Relaxed surfaces of IrTe2 (Pa-3)

Miller indices refer to the conventional cell with roughly a = 6.5 Å. A slab's termination, or an adsorbate's site, needn't be the most stable one. Unless it was free, the lattice is the bulk crystal's, which may come from another functional.

A (100) slab with CO added as an adsorbate (CIr8OTe16), relaxed in RPBE with the first 16 atoms held:
26
Lattice="6.5828 0 0 0 6.5828 0 0 0 25.9398" pbc="T T F"
Te 2.312 2.27 5.89
Te 0.98 5.561 5.89
Ir 0.078 3.255 6.966
Ir 3.214 6.546 6.966
Te 5.743 0.788 7.49
Te 4.131 4.079 7.49
Te 2.418 0.944 9.246
Te 0.873 4.235 9.246
Ir 0.004 0.085 10.108
Ir 3.288 3.377 10.108
Te 5.747 2.532 10.908
Te 4.127 5.824 10.908
Te 2.456 2.532 12.532
Te 0.836 5.824 12.532
Ir 3.295 0.085 13.332
Ir 6.579 3.377 13.332
Te 5.715 0.965 14.167
Te 4.177 4.256 14.249
Te 2.482 0.783 15.911
Te 0.793 4.163 15.861
Ir 6.568 0.032 16.441
Ir 3.302 3.336 16.696
Te 5.737 2.275 17.602
Te 4.429 5.719 17.69
C 2.697 3.046 18.435
O 2.356 2.888 19.533
